Relaxed structures from a DFT study of O2 adsorbed on TiN(111), with a full layer of O in the places of the next N

They can include metastable forms and reference structures, such as a clean host or a free molecule. Learned potentials proposed many of the starting structures, and made any amorphous part.

A slab (N36O26Ti48), relaxed in r2SCAN+rVV10 with the first 48 atoms held:
110
Lattice="10.3475 0 0 -5.1737 8.9612 0 0 0 26" pbc="T T F"
O 1.725 0 5
O 6.898 0 5
O -0.862 1.494 5
O 4.311 1.494 5
O 1.725 2.987 5
O 6.898 2.987 5
O -0.862 4.481 5
O 4.311 4.481 5
O -3.449 5.974 5
O 1.725 5.974 5
O -0.862 7.468 5
O 4.311 7.468 5
Ti 3.449 0 5.95
Ti 8.623 0 5.95
Ti 0.862 1.494 5.95
Ti 6.036 1.494 5.95
Ti -1.725 2.987 5.95
Ti 3.449 2.987 5.95
Ti 0.862 4.481 5.95
Ti 6.036 4.481 5.95
Ti -1.725 5.974 5.95
Ti 3.449 5.974 5.95
Ti -4.311 7.468 5.95
Ti 0.862 7.468 5.95
N 0 0 7.17
N 5.174 0 7.17
N 2.587 1.494 7.17
N 7.761 1.494 7.17
N 0 2.987 7.17
N 5.174 2.987 7.17
N -2.587 4.481 7.17
N 2.587 4.481 7.17
N 0 5.974 7.17
N 5.174 5.974 7.17
N -2.587 7.468 7.17
N 2.587 7.468 7.17
Ti 1.725 0 8.389
Ti 6.898 0 8.389
Ti -0.862 1.494 8.389
Ti 4.311 1.494 8.389
Ti 1.725 2.987 8.389
Ti 6.898 2.987 8.389
Ti -0.862 4.481 8.389
Ti 4.311 4.481 8.389
Ti -3.449 5.974 8.389
Ti 1.725 5.974 8.389
Ti -0.862 7.468 8.389
Ti 4.311 7.468 8.389
N 3.45 0.002 9.605
N 8.608 0.002 9.602
N 0.872 1.494 9.611
N 6.031 1.488 9.613
N -1.722 2.991 9.613
N 3.45 2.977 9.612
N 0.872 4.468 9.6
N 6.047 4.498 9.599
N -1.724 5.986 9.612
N 3.451 5.976 9.613
N -4.303 7.472 9.611
N 0.859 7.477 9.612
Ti 10.312 0.005 10.766
Ti 7.749 1.494 10.815
Ti 0.02 2.98 10.825
Ti 5.199 3.025 10.761
Ti -2.581 4.509 10.816
Ti 2.595 4.462 10.815
Ti 0.026 5.948 10.762
Ti 5.195 5.99 10.822
Ti 2.576 7.476 10.819
Ti 5.13 0.007 10.871
Ti 2.613 1.459 10.875
Ti -2.562 7.513 10.878
N 1.665 0.004 12.009
N 4.348 1.557 12.004
N 6.898 2.996 12.048
N 4.32 4.488 12.047
N -0.824 7.41 12.003
N 6.893 0.002 12.062
N 9.48 1.492 12.056
N 1.727 2.992 12.055
N -0.855 4.478 12.051
N -3.445 5.978 12.056
N 1.727 5.97 12.052
N 4.306 7.475 12.056
Ti 0.932 1.461 13.24
Ti 3.459 2.925 13.236
Ti -1.715 6.052 13.238
Ti -4.247 7.517 13.238
Ti 8.653 0.016 13.323
Ti 5.947 1.458 13.271
Ti 0.865 4.507 13.317
Ti 6.032 4.477 13.321
Ti 0.771 7.527 13.278
Ti -1.717 2.993 13.393
Ti 3.446 5.995 13.391
O 0.01 0.002 14.229
O 7.767 1.508 14.202
O -0.014 2.997 14.203
O 5.179 2.989 14.22
O 2.592 4.504 14.202
O 7.762 4.462 14.203
O 0.003 5.982 14.22
O 5.158 5.966 14.202
O 2.591 7.463 14.204
O 5.177 0.006 14.281
O 2.58 1.548 14.33
O -2.594 7.422 14.329
Ti 3.333 0.006 15.195
O 4.218 0.005 16.779
O 2.775 0.002 16.898

A slab (N36O26Ti48), relaxed in r2SCAN+rVV10 with the first 48 atoms held:
110
Lattice="10.3475 0 0 -5.1737 8.9612 0 0 0 26" pbc="T T F"
O 1.725 0 5
O 6.898 0 5
O -0.862 1.494 5
O 4.311 1.494 5
O 1.725 2.987 5
O 6.898 2.987 5
O -0.862 4.481 5
O 4.311 4.481 5
O -3.449 5.974 5
O 1.725 5.974 5
O -0.862 7.468 5
O 4.311 7.468 5
Ti 3.449 0 5.95
Ti 8.623 0 5.95
Ti 0.862 1.494 5.95
Ti 6.036 1.494 5.95
Ti -1.725 2.987 5.95
Ti 3.449 2.987 5.95
Ti 0.862 4.481 5.95
Ti 6.036 4.481 5.95
Ti -1.725 5.974 5.95
Ti 3.449 5.974 5.95
Ti -4.311 7.468 5.95
Ti 0.862 7.468 5.95
N 0 0 7.17
N 5.174 0 7.17
N 2.587 1.494 7.17
N 7.761 1.494 7.17
N 0 2.987 7.17
N 5.174 2.987 7.17
N -2.587 4.481 7.17
N 2.587 4.481 7.17
N 0 5.974 7.17
N 5.174 5.974 7.17
N -2.587 7.468 7.17
N 2.587 7.468 7.17
Ti 1.725 0 8.389
Ti 6.898 0 8.389
Ti -0.862 1.494 8.389
Ti 4.311 1.494 8.389
Ti 1.725 2.987 8.389
Ti 6.898 2.987 8.389
Ti -0.862 4.481 8.389
Ti 4.311 4.481 8.389
Ti -3.449 5.974 8.389
Ti 1.725 5.974 8.389
Ti -0.862 7.468 8.389
Ti 4.311 7.468 8.389
N 8.629 0.003 9.6
N 0.876 1.518 9.605
N 6.044 1.48 9.604
N -1.718 2.991 9.61
N 3.446 2.998 9.62
N 0.878 4.483 9.615
N 6.013 4.485 9.603
N -1.725 5.975 9.6
N 3.442 5.963 9.615
N 0.869 7.46 9.604
N 6.032 7.464 9.611
N -1.712 8.95 9.605
Ti 0.023 0.058 10.773
Ti 2.621 1.477 10.78
Ti 7.778 1.488 10.816
Ti 5.181 2.955 10.779
Ti 7.711 4.493 10.774
Ti -0.012 5.926 10.822
Ti -2.584 7.458 10.817
Ti 2.649 7.462 10.822
Ti 0.027 8.928 10.81
Ti 0.04 3.034 10.867
Ti 2.563 4.535 10.937
Ti 5.125 5.97 10.865
N 1.683 6.051 11.929
N 1.748 0.01 12.038
N -0.851 1.494 12.038
N 4.317 1.489 12.04
N 1.767 2.956 12.035
N 6.884 2.974 12.04
N 4.327 4.433 12.035
N -0.935 4.474 12.003
N 6.901 5.968 12.039
N -0.844 7.454 12.05
N 4.36 7.53 12.003
N 1.733 8.94 12.048
Ti 0.868 1.524 13.246
Ti 6.019 4.503 13.247
Ti 0.95 7.338 13.21
Ti -1.675 3.018 13.258
Ti 3.373 3.139 13.295
Ti -1.654 5.936 13.274
Ti 6.001 7.447 13.256
Ti 3.465 8.888 13.274
Ti 3.453 0.016 13.406
Ti 6.04 1.517 13.399
O 5.17 0.017 14.182
O 2.598 1.49 14.204
O 7.744 1.484 14.167
O 5.175 2.979 14.205
O -2.551 4.467 14.192
O -2.562 7.484 14.168
O 5.176 8.929 14.192
O -0.08 2.851 14.331
O -0.019 6.01 14.302
O 5.342 5.981 14.332
O 2.575 7.508 14.303
O 2.645 4.392 14.561
Ti 0.756 4.409 15.118
Ti 3.576 6.037 15.119
O 0.611 4.468 16.711
O 3.597 6.191 16.712

A slab (N36O26Ti48), relaxed in rev-vdW-DF2 with the first 48 atoms held:
110
Lattice="10.362 0 0 -5.181 8.9737 0 0 0 26.0364" pbc="T T F"
O 1.727 0 5.007
O 6.908 0 5.007
O -0.863 1.496 5.007
O 4.317 1.496 5.007
O 1.727 2.991 5.007
O 6.908 2.991 5.007
O -0.863 4.487 5.007
O 4.317 4.487 5.007
O -3.454 5.982 5.007
O 1.727 5.982 5.007
O -0.863 7.479 5.007
O 4.317 7.479 5.007
Ti 3.454 0 5.958
Ti 8.635 0 5.958
Ti 0.863 1.496 5.958
Ti 6.045 1.496 5.958
Ti -1.727 2.991 5.958
Ti 3.454 2.991 5.958
Ti 0.863 4.487 5.958
Ti 6.045 4.487 5.958
Ti -1.727 5.982 5.958
Ti 3.454 5.982 5.958
Ti -4.317 7.479 5.958
Ti 0.863 7.479 5.958
N 0 0 7.18
N 5.181 0 7.18
N 2.591 1.496 7.18
N 7.772 1.496 7.18
N 0 2.991 7.18
N 5.181 2.991 7.18
N -2.591 4.487 7.18
N 2.591 4.487 7.18
N 0 5.982 7.18
N 5.181 5.982 7.18
N -2.591 7.479 7.18
N 2.591 7.479 7.18
Ti 1.727 0 8.401
Ti 6.908 0 8.401
Ti -0.863 1.496 8.401
Ti 4.317 1.496 8.401
Ti 1.727 2.991 8.401
Ti 6.908 2.991 8.401
Ti -0.863 4.487 8.401
Ti 4.317 4.487 8.401
Ti -3.454 5.982 8.401
Ti 1.727 5.982 8.401
Ti -0.863 7.479 8.401
Ti 4.317 7.479 8.401
N 0.863 1.488 9.624
N 6.046 1.497 9.626
N -1.719 2.979 9.613
N 3.465 3.009 9.614
N 0.864 4.489 9.626
N 6.042 4.496 9.625
N -1.734 5.991 9.623
N 3.463 5.986 9.625
N -4.316 7.48 9.618
N 0.848 7.479 9.613
N -1.733 8.97 9.624
N 3.465 8.972 9.623
Ti 2.613 1.534 10.783
Ti 7.792 1.485 10.833
Ti 0.005 2.975 10.837
Ti 5.188 3.011 10.833
Ti -2.57 4.457 10.78
Ti 2.604 4.503 10.833
Ti -0.019 5.994 10.833
Ti 2.555 7.481 10.78
Ti -0.016 8.971 10.837
Ti 5.206 6.026 10.883
Ti -2.631 7.486 10.885
Ti -5.154 8.943 10.885
N 1.756 0.051 12.027
N -3.418 5.929 12.021
N 4.254 7.483 12.021
N 6.902 0.002 12.066
N -0.863 1.498 12.07
N 4.317 1.505 12.069
N 1.735 2.997 12.069
N 6.914 2.991 12.067
N -0.859 4.484 12.066
N 4.324 4.498 12.077
N 1.724 5.988 12.067
N -0.861 7.479 12.07
Ti 0.873 1.431 13.254
Ti -1.726 3.017 13.333
Ti 3.447 2.979 13.343
Ti 6.055 4.598 13.293
Ti -1.785 6.024 13.259
Ti 3.545 6.047 13.293
Ti 0.884 7.492 13.333
Ti 3.518 8.944 13.259
Ti -1.788 8.95 13.254
Ti 6.052 1.51 13.407
Ti 0.872 4.502 13.406
O 5.196 0.013 14.229
O 7.758 1.506 14.232
O 0.004 3.011 14.229
O 5.186 2.986 14.23
O -2.594 4.492 14.247
O 2.584 4.488 14.23
O 0.015 5.976 14.232
O 2.598 7.478 14.247
O 2.589 1.493 14.255
O 5.185 5.989 14.303
O 10.327 0.038 14.356
O -2.541 7.466 14.356
Ti -4.254 7.589 15.234
O 5.649 6.793 16.816
O -3.988 8.048 16.958

A slab (N36O26Ti48), relaxed in vdW-DF2 with the first 48 atoms held:
110
Lattice="10.6041 0 0 -5.3021 9.1834 0 0 0 26.6448" pbc="T T F"
O 1.768 0 5.124
O 7.069 0 5.124
O -0.883 1.531 5.124
O 4.418 1.531 5.124
O 1.768 3.061 5.124
O 7.069 3.061 5.124
O -0.883 4.592 5.124
O 4.418 4.592 5.124
O -3.535 6.122 5.124
O 1.768 6.122 5.124
O -0.883 7.653 5.124
O 4.418 7.653 5.124
Ti 3.534 0 6.098
Ti 8.837 0 6.098
Ti 0.883 1.531 6.098
Ti 6.186 1.531 6.098
Ti -1.768 3.061 6.098
Ti 3.534 3.061 6.098
Ti 0.883 4.592 6.098
Ti 6.186 4.592 6.098
Ti -1.768 6.122 6.098
Ti 3.534 6.122 6.098
Ti -4.418 7.653 6.098
Ti 0.883 7.653 6.098
N 0 0 7.348
N 5.302 0 7.348
N 2.651 1.531 7.348
N 7.953 1.531 7.348
N 0 3.061 7.348
N 5.302 3.061 7.348
N -2.651 4.592 7.348
N 2.651 4.592 7.348
N 0 6.122 7.348
N 5.302 6.122 7.348
N -2.651 7.653 7.348
N 2.651 7.653 7.348
Ti 1.768 0 8.597
Ti 7.069 0 8.597
Ti -0.883 1.531 8.597
Ti 4.418 1.531 8.597
Ti 1.768 3.061 8.597
Ti 7.069 3.061 8.597
Ti -0.883 4.592 8.597
Ti 4.418 4.592 8.597
Ti -3.535 6.122 8.597
Ti 1.768 6.122 8.597
Ti -0.883 7.653 8.597
Ti 4.418 7.653 8.597
N 0.882 1.524 9.849
N -1.759 3.046 9.839
N 3.546 3.08 9.84
N 6.184 4.599 9.85
N -1.775 6.128 9.848
N 3.542 6.124 9.85
N -4.417 7.654 9.839
N 0.866 7.653 9.839
N -1.773 9.18 9.849
N 3.544 9.18 9.848
N 6.188 1.531 9.853
N 0.883 4.594 9.853
Ti 2.676 1.574 11.021
Ti 7.973 4.553 11.021
Ti 2.607 7.651 11.021
Ti 7.976 1.512 11.092
Ti 0.007 3.039 11.095
Ti 5.31 3.082 11.089
Ti 2.665 4.609 11.089
Ti -0.028 6.132 11.092
Ti 5.332 6.174 11.149
Ti -2.707 7.661 11.15
Ti -5.268 9.14 11.15
Ti -0.022 9.178 11.095
N 1.805 0.065 12.294
N -0.881 1.528 12.349
N 4.414 1.544 12.345
N 1.78 3.065 12.345
N 7.079 3.056 12.342
N -0.883 4.583 12.343
N -3.492 6.055 12.288
N 1.758 6.128 12.342
N -0.888 7.654 12.349
N 4.339 7.657 12.288
N 1.758 9.18 12.343
N 4.428 4.609 12.355
Ti 0.89 1.452 13.555
Ti 6.193 4.724 13.601
Ti -1.841 6.179 13.564
Ti 3.645 6.194 13.601
Ti 3.62 9.148 13.564
Ti -1.839 9.151 13.555
Ti 3.516 3.028 13.672
Ti -1.769 3.109 13.66
Ti 0.926 7.676 13.66
Ti 6.2 1.552 13.763
Ti 0.895 4.616 13.762
O 5.324 0.018 14.536
O 7.938 1.544 14.54
O 0.004 3.089 14.536
O 5.306 3.053 14.539
O 2.642 4.591 14.539
O 0.019 6.116 14.54
O 2.653 1.533 14.566
O 7.948 4.593 14.557
O 5.311 6.138 14.623
O 2.656 7.649 14.557
O 10.581 0.019 14.675
O -2.623 7.642 14.675
Ti -4.35 7.772 15.59
O 5.797 6.979 17.204
O -4.056 8.281 17.324

A slab (N36O26Ti48), relaxed in RPBE with the first 48 atoms held:
110
Lattice="10.4686 0 0 -5.2343 9.066 0 0 0 26.3042" pbc="T T F"
O 1.745 0 5.058
O 6.979 0 5.058
O -0.872 1.512 5.058
O 4.361 1.512 5.058
O 1.745 3.022 5.058
O 6.979 3.022 5.058
O -0.872 4.533 5.058
O 4.361 4.533 5.058
O -3.489 6.044 5.058
O 1.745 6.044 5.058
O -0.872 7.555 5.058
O 4.361 7.555 5.058
Ti 3.489 0 6.02
Ti 8.724 0 6.02
Ti 0.872 1.512 6.02
Ti 6.107 1.512 6.02
Ti -1.745 3.022 6.02
Ti 3.489 3.022 6.02
Ti 0.872 4.533 6.02
Ti 6.107 4.533 6.02
Ti -1.745 6.044 6.02
Ti 3.489 6.044 6.02
Ti -4.361 7.555 6.02
Ti 0.872 7.555 6.02
N 0 0 7.254
N 5.234 0 7.254
N 2.617 1.512 7.254
N 7.852 1.512 7.254
N 0 3.022 7.254
N 5.234 3.022 7.254
N -2.617 4.533 7.254
N 2.617 4.533 7.254
N 0 6.044 7.254
N 5.234 6.044 7.254
N -2.617 7.555 7.254
N 2.617 7.555 7.254
Ti 1.745 0 8.487
Ti 6.979 0 8.487
Ti -0.872 1.512 8.487
Ti 4.361 1.512 8.487
Ti 1.745 3.022 8.487
Ti 6.979 3.022 8.487
Ti -0.872 4.533 8.487
Ti 4.361 4.533 8.487
Ti -3.489 6.044 8.487
Ti 1.745 6.044 8.487
Ti -0.872 7.555 8.487
Ti 4.361 7.555 8.487
N 0.872 1.504 9.723
N 6.109 1.513 9.726
N -1.736 3.009 9.714
N 3.5 3.04 9.715
N 0.872 4.536 9.726
N 6.105 4.541 9.724
N 3.498 6.047 9.724
N -1.751 6.052 9.722
N -4.36 7.558 9.717
N 0.857 7.556 9.714
N -1.75 9.063 9.723
N 3.5 9.064 9.722
Ti 2.639 1.548 10.885
Ti 7.872 1.496 10.949
Ti 5.244 3.042 10.948
Ti -2.598 4.504 10.883
Ti 2.63 4.552 10.948
Ti -0.023 6.054 10.949
Ti 2.583 7.557 10.883
Ti 0.008 3.004 10.952
Ti 5.259 6.088 10.998
Ti -2.658 7.564 11
Ti -5.206 9.036 11
Ti -0.019 9.064 10.952
N 1.776 0.054 12.148
N -3.452 5.989 12.144
N 4.296 7.56 12.144
N 6.975 0.002 12.19
N -0.871 1.512 12.195
N 4.361 1.521 12.192
N 1.753 3.027 12.192
N 6.985 3.021 12.191
N -0.869 4.531 12.19
N 4.37 4.548 12.202
N 1.741 6.049 12.191
N -0.872 7.557 12.195
Ti 0.886 1.444 13.38
Ti 6.119 4.656 13.426
Ti -1.812 6.093 13.392
Ti 3.59 6.116 13.426
Ti -1.81 9.045 13.38
Ti 3.565 9.032 13.392
Ti 3.477 3 13.469
Ti -1.746 3.061 13.455
Ti 0.906 7.573 13.455
Ti 6.119 1.529 13.588
Ti 0.881 4.553 13.587
O 5.261 0.017 14.375
O 2.616 1.509 14.397
O 7.833 1.528 14.379
O 5.236 3.007 14.378
O 0.001 3.053 14.375
O 2.604 4.527 14.378
O 7.846 4.541 14.388
O 0.023 6.037 14.379
O 2.627 7.553 14.388
O 10.437 0.036 14.51
O 5.235 6.044 14.455
O -2.57 7.545 14.51
Ti -4.292 7.677 15.408
O 5.722 6.888 17.007
O -4.019 8.148 17.138

A slab (N36O26Ti48), relaxed in rev-vdW-DF2 with the first 48 atoms held:
110
Lattice="10.362 0 0 -5.181 8.9737 0 0 0 26.0364" pbc="T T F"
O 1.727 0 5.007
O 6.908 0 5.007
O -0.863 1.496 5.007
O 4.317 1.496 5.007
O 1.727 2.991 5.007
O 6.908 2.991 5.007
O -0.863 4.487 5.007
O 4.317 4.487 5.007
O -3.454 5.982 5.007
O 1.727 5.982 5.007
O -0.863 7.479 5.007
O 4.317 7.479 5.007
Ti 3.454 0 5.958
Ti 8.635 0 5.958
Ti 0.863 1.496 5.958
Ti 6.045 1.496 5.958
Ti -1.727 2.991 5.958
Ti 3.454 2.991 5.958
Ti 0.863 4.487 5.958
Ti 6.045 4.487 5.958
Ti -1.727 5.982 5.958
Ti 3.454 5.982 5.958
Ti -4.317 7.479 5.958
Ti 0.863 7.479 5.958
N 0 0 7.18
N 5.181 0 7.18
N 2.591 1.496 7.18
N 7.772 1.496 7.18
N 0 2.991 7.18
N 5.181 2.991 7.18
N -2.591 4.487 7.18
N 2.591 4.487 7.18
N 0 5.982 7.18
N 5.181 5.982 7.18
N -2.591 7.479 7.18
N 2.591 7.479 7.18
Ti 1.727 0 8.401
Ti 6.908 0 8.401
Ti -0.863 1.496 8.401
Ti 4.317 1.496 8.401
Ti 1.727 2.991 8.401
Ti 6.908 2.991 8.401
Ti -0.863 4.487 8.401
Ti 4.317 4.487 8.401
Ti -3.454 5.982 8.401
Ti 1.727 5.982 8.401
Ti -0.863 7.479 8.401
Ti 4.317 7.479 8.401
N 3.454 0.012 9.624
N 8.64 0.002 9.626
N 0.875 1.5 9.625
N 6.025 1.503 9.614
N 3.45 2.987 9.627
N 8.627 2.993 9.618
N 0.872 4.479 9.616
N 6.039 4.487 9.629
N -1.715 5.968 9.615
N 3.464 5.986 9.617
N -4.308 7.502 9.617
N 0.88 7.461 9.616
Ti 7.722 1.495 10.791
Ti -0.02 2.95 10.836
Ti 2.65 4.488 10.847
Ti 7.769 4.488 10.839
Ti 0.021 5.951 10.833
Ti 5.208 6.045 10.805
Ti -2.559 7.463 10.774
Ti 2.62 7.471 10.847
Ti 0.017 8.943 10.776
Ti 0.035 0.05 10.89
Ti 2.563 1.56 10.925
Ti 5.139 2.988 10.887
N 1.685 3.065 11.942
N 4.353 1.431 12.007
N 9.427 1.487 12.025
N 4.365 4.557 12.031
N -0.854 7.465 12.041
N -3.416 8.927 12.017
N 6.886 2.988 12.076
N -0.853 4.48 12.065
N -3.437 5.993 12.06
N 1.742 5.971 12.075
N 4.33 7.492 12.077
N 1.717 8.967 12.061
Ti 3.422 0.077 13.214
Ti 8.657 2.95 13.244
Ti 0.959 4.381 13.209
Ti 8.723 0.046 13.325
Ti 5.984 1.521 13.318
Ti 3.462 5.904 13.313
Ti -4.303 7.516 13.269
Ti 5.934 4.417 13.369
Ti -1.741 5.971 13.425
Ti 0.891 7.484 13.4
O 7.774 1.486 14.229
O 7.762 4.497 14.213
O -0.011 5.997 14.207
O 5.193 5.968 14.234
O -2.57 7.474 14.227
O 2.587 7.492 14.216
O 0.002 8.956 14.226
O 2.676 1.415 14.31
O -0.013 2.996 14.29
O 5.167 2.965 14.316
O 2.575 4.548 14.371
O 5.179 8.941 14.42
Ti 0.985 1.589 15.006
Ti 3.373 3.152 15.537
O 1.706 2.385 16.375
O 4.17 3.748 16.812

A slab (N36O26Ti48), relaxed in vdW-DF2 with the first 48 atoms held:
110
Lattice="10.6041 0 0 -5.3021 9.1834 0 0 0 26.6448" pbc="T T F"
O 1.768 0 5.124
O 7.069 0 5.124
O -0.883 1.531 5.124
O 4.418 1.531 5.124
O 1.768 3.061 5.124
O 7.069 3.061 5.124
O -0.883 4.592 5.124
O 4.418 4.592 5.124
O -3.535 6.122 5.124
O 1.768 6.122 5.124
O -0.883 7.653 5.124
O 4.418 7.653 5.124
Ti 3.534 0 6.098
Ti 8.837 0 6.098
Ti 0.883 1.531 6.098
Ti 6.186 1.531 6.098
Ti -1.768 3.061 6.098
Ti 3.534 3.061 6.098
Ti 0.883 4.592 6.098
Ti 6.186 4.592 6.098
Ti -1.768 6.122 6.098
Ti 3.534 6.122 6.098
Ti -4.418 7.653 6.098
Ti 0.883 7.653 6.098
N 0 0 7.348
N 5.302 0 7.348
N 2.651 1.531 7.348
N 7.953 1.531 7.348
N 0 3.061 7.348
N 5.302 3.061 7.348
N -2.651 4.592 7.348
N 2.651 4.592 7.348
N 0 6.122 7.348
N 5.302 6.122 7.348
N -2.651 7.653 7.348
N 2.651 7.653 7.348
Ti 1.768 0 8.597
Ti 7.069 0 8.597
Ti -0.883 1.531 8.597
Ti 4.418 1.531 8.597
Ti 1.768 3.061 8.597
Ti 7.069 3.061 8.597
Ti -0.883 4.592 8.597
Ti 4.418 4.592 8.597
Ti -3.535 6.122 8.597
Ti 1.768 6.122 8.597
Ti -0.883 7.653 8.597
Ti 4.418 7.653 8.597
N 3.538 0.006 9.842
N 0.897 1.536 9.847
N 6.164 1.536 9.839
N 8.825 3.063 9.844
N 0.89 4.587 9.835
N -1.754 6.106 9.84
N 3.546 6.127 9.844
N 0.901 7.633 9.842
N -4.406 7.677 9.842
N 8.84 0.002 9.851
N 3.531 3.056 9.852
N 6.183 4.593 9.855
Ti 7.89 1.526 11.041
Ti -2.607 7.635 11.021
Ti 0.014 9.143 11.023
Ti -0.03 3.005 11.087
Ti -2.654 4.596 11.102
Ti 2.729 4.594 11.106
Ti 0.024 6.079 11.095
Ti 5.336 6.197 11.058
Ti 2.687 7.647 11.109
Ti 0.048 0.069 11.157
Ti 2.611 1.614 11.204
Ti 5.244 3.051 11.161
N 1.718 3.149 12.197
N 4.456 1.452 12.277
N 9.628 1.517 12.294
N -0.872 4.574 12.341
N 4.475 4.677 12.307
N -3.508 6.143 12.329
N -0.871 7.638 12.301
N -3.487 9.125 12.282
N 1.745 9.172 12.328
N 7.039 3.056 12.359
N 1.789 6.104 12.355
N 4.438 7.679 12.354
Ti 3.486 0.106 13.522
Ti 0.973 4.466 13.495
Ti 6.132 1.548 13.635
Ti -1.732 3.01 13.552
Ti 3.53 6.004 13.646
Ti -4.406 7.677 13.571
Ti 8.959 0.046 13.656
Ti 6.049 4.495 13.697
Ti 0.913 7.663 13.741
Ti -1.796 6.115 13.78
O 7.951 1.513 14.534
O 7.942 4.606 14.52
O -0.018 6.146 14.516
O 5.316 6.108 14.537
O -2.624 7.646 14.537
O 2.646 7.665 14.519
O 0.001 9.159 14.534
O 2.712 1.432 14.64
O -0.004 3.039 14.607
O 5.283 3.026 14.652
O 2.642 4.636 14.699
O 5.308 9.168 14.749
Ti 1 1.629 15.374
Ti 3.449 3.231 15.9
O 1.761 2.444 16.745
O 4.244 3.875 17.178

A slab (N36O26Ti48), relaxed in RPBE with the first 48 atoms held:
110
Lattice="10.4686 0 0 -5.2343 9.066 0 0 0 26.3042" pbc="T T F"
O 1.745 0 5.058
O 6.979 0 5.058
O -0.872 1.512 5.058
O 4.361 1.512 5.058
O 1.745 3.022 5.058
O 6.979 3.022 5.058
O -0.872 4.533 5.058
O 4.361 4.533 5.058
O -3.489 6.044 5.058
O 1.745 6.044 5.058
O -0.872 7.555 5.058
O 4.361 7.555 5.058
Ti 3.489 0 6.02
Ti 8.724 0 6.02
Ti 0.872 1.512 6.02
Ti 6.107 1.512 6.02
Ti -1.745 3.022 6.02
Ti 3.489 3.022 6.02
Ti 0.872 4.533 6.02
Ti 6.107 4.533 6.02
Ti -1.745 6.044 6.02
Ti 3.489 6.044 6.02
Ti -4.361 7.555 6.02
Ti 0.872 7.555 6.02
N 0 0 7.254
N 5.234 0 7.254
N 2.617 1.512 7.254
N 7.852 1.512 7.254
N 0 3.022 7.254
N 5.234 3.022 7.254
N -2.617 4.533 7.254
N 2.617 4.533 7.254
N 0 6.044 7.254
N 5.234 6.044 7.254
N -2.617 7.555 7.254
N 2.617 7.555 7.254
Ti 1.745 0 8.487
Ti 6.979 0 8.487
Ti -0.872 1.512 8.487
Ti 4.361 1.512 8.487
Ti 1.745 3.022 8.487
Ti 6.979 3.022 8.487
Ti -0.872 4.533 8.487
Ti 4.361 4.533 8.487
Ti -3.489 6.044 8.487
Ti 1.745 6.044 8.487
Ti -0.872 7.555 8.487
Ti 4.361 7.555 8.487
N 3.491 0.01 9.721
N 8.728 0.001 9.725
N 0.884 1.515 9.723
N 6.087 1.517 9.713
N 3.487 3.017 9.727
N 8.714 3.024 9.718
N 0.88 4.527 9.714
N 6.103 4.534 9.729
N -1.731 6.029 9.714
N 3.5 6.048 9.717
N 0.889 7.537 9.716
N -4.351 7.578 9.716
Ti 7.801 1.507 10.899
Ti -0.022 2.977 10.942
Ti 5.263 6.108 10.917
Ti -2.58 7.541 10.883
Ti 0.016 9.034 10.885
Ti 0.037 0.052 11.005
Ti 2.588 1.578 11.04
Ti 5.191 3.016 11.005
Ti -2.618 4.539 10.956
Ti 2.681 4.534 10.957
Ti 0.022 6.01 10.951
Ti 2.649 7.546 10.966
N 4.394 1.444 12.134
N 9.52 1.498 12.147
N 1.702 3.099 12.057
N -3.448 9.019 12.141
N 6.958 3.018 12.202
N -0.857 4.521 12.19
N 4.412 4.603 12.158
N 1.762 6.027 12.202
N -3.468 6.06 12.18
N -0.863 7.545 12.16
N 4.376 7.57 12.203
N 1.731 9.058 12.181
Ti 3.455 0.079 13.343
Ti 0.971 4.412 13.326
Ti 6.052 1.524 13.445
Ti 8.752 2.97 13.37
Ti -4.34 7.577 13.383
Ti 8.83 0.048 13.477
Ti 5.981 4.444 13.528
Ti 3.494 5.944 13.453
Ti -1.764 6.03 13.589
Ti 0.903 7.562 13.557
O 7.862 1.496 14.372
O -0.003 3.012 14.432
O -2.623 4.545 14.361
O 5.246 6.017 14.377
O -0.021 6.074 14.358
O -2.598 7.539 14.373
O 2.607 7.567 14.361
O 0.01 9.046 14.373
O 2.698 1.4 14.494
O 5.242 2.993 14.475
O 2.604 4.592 14.53
O 5.222 9.032 14.578
Ti 0.99 1.595 15.168
Ti 3.372 3.176 15.735
O 1.688 2.396 16.56
O 4.174 3.736 17.026
